Relaxed structures: CsRbCu2Hf2N4

Biaxial strain was applied to CsRbCu2Hf2N4 in the (001) plane. Positive strain is tensile. The atoms and the rest of the lattice relaxed, so that the only stress is the imposed one.

CsRbCu2Hf2N4 (I-42m), relaxed in PBE (VASP):
{"group": "I-42m", "cell": {"a": 5.353, "c": 13.555}, "sites": [["Cs", "2a", 0, 0, 0], ["Cu", "4e", 0, 0, 0.2534], ["Hf", "4d", 0, 0.5, 0.25], ["N", "8i", 0.2481, 0.2481, 0.6782], ["Rb", "2b", 0, 0, 0.5]]}

CsRbCu2Hf2N4 (I-42m), relaxed in optB88-vdW (CP2K):
{"group": "I-42m", "cell": {"a": 5.342, "c": 13.408}, "sites": [["Cs", "2a", 0, 0, 0], ["Cu", "4e", 0, 0, 0.2523], ["Hf", "4d", 0, 0.5, 0.25], ["N", "8i", 0.2477, 0.2477, 0.6775], ["Rb", "2b", 0, 0, 0.5]]}

CsRbCu2Hf2N4 (I-42m), +0.5% biaxial strain in the (001) plane, relaxed in PBE (VASP):
{"group": "I-42m", "cell": {"a": 5.38, "c": 13.526}, "sites": [["Cs", "2a", 0, 0, 0], ["Cu", "4e", 0, 0, 0.254], ["Hf", "4d", 0, 0.5, 0.25], ["N", "8i", 0.248, 0.248, 0.6788], ["Rb", "2b", 0, 0, 0.5]]}

CsRbCu2Hf2N4 (I-42m), +0.5% biaxial strain in the (001) plane, relaxed in optB88-vdW (CP2K):
{"group": "I-42m", "cell": {"a": 5.368, "c": 13.377}, "sites": [["Cs", "2a", 0, 0, 0], ["Cu", "4e", 0, 0, 0.2526], ["Hf", "4d", 0, 0.5, 0.25], ["N", "8i", 0.2477, 0.2477, 0.6781], ["Rb", "2b", 0, 0, 0.5]]}

CsRbCu2Hf2N4 (I-42m), +1% biaxial strain in the (001) plane, relaxed in PBE (VASP):
{"group": "I-42m", "cell": {"a": 5.407, "c": 13.498}, "sites": [["Cs", "2a", 0, 0, 0], ["Cu", "4e", 0, 0, 0.2546], ["Hf", "4d", 0, 0.5, 0.25], ["N", "8i", 0.2479, 0.2479, 0.6794], ["Rb", "2b", 0, 0, 0.5]]}

CsRbCu2Hf2N4 (I-42m), +1% biaxial strain in the (001) plane, relaxed in optB88-vdW (CP2K):
{"group": "I-42m", "cell": {"a": 5.395, "c": 13.345}, "sites": [["Cs", "2a", 0, 0, 0], ["Cu", "4e", 0, 0, 0.253], ["Hf", "4d", 0, 0.5, 0.25], ["N", "8i", 0.2476, 0.2476, 0.6786], ["Rb", "2b", 0, 0, 0.5]]}

CsRbCu2Hf2N4 (I-42m), +1.5% biaxial strain in the (001) plane, relaxed in PBE (VASP):
{"group": "I-42m", "cell": {"a": 5.434, "c": 13.47}, "sites": [["Cs", "2a", 0, 0, 0], ["Cu", "4e", 0, 0, 0.2552], ["Hf", "4d", 0, 0.5, 0.25], ["N", "8i", 0.2477, 0.2477, 0.68], ["Rb", "2b", 0, 0, 0.5]]}

CsRbCu2Hf2N4 (I-42m), +1.5% biaxial strain in the (001) plane, relaxed in optB88-vdW (CP2K):
{"group": "I-42m", "cell": {"a": 5.422, "c": 13.315}, "sites": [["Cs", "2a", 0, 0, 0], ["Cu", "4e", 0, 0, 0.2531], ["Hf", "4d", 0, 0.5, 0.25], ["N", "8i", 0.2476, 0.2476, 0.6793], ["Rb", "2b", 0, 0, 0.5]]}

CsRbCu2Hf2N4 (I-42m), +1.5% biaxial strain in the (001) plane, other dimensions held, relaxed in PBE (VASP):
{"group": "I-42m", "cell": {"a": 5.434, "c": 13.558}, "sites": [["Cs", "2a", 0, 0, 0], ["Cu", "4e", 0, 0, 0.2553], ["Hf", "4d", 0, 0.5, 0.25], ["N", "8i", 0.2478, 0.2478, 0.6803], ["Rb", "2b", 0, 0, 0.5]]}

CsRbCu2Hf2N4 (I-42m), +1.5% biaxial strain in the (001) plane, other dimensions held, relaxed in optB88-vdW (CP2K):
{"group": "I-42m", "cell": {"a": 5.422, "c": 13.409}, "sites": [["Cs", "2a", 0, 0, 0], ["Cu", "4e", 0, 0, 0.2531], ["Hf", "4d", 0, 0.5, 0.25], ["N", "8i", 0.2477, 0.2477, 0.6796], ["Rb", "2b", 0, 0, 0.5]]}
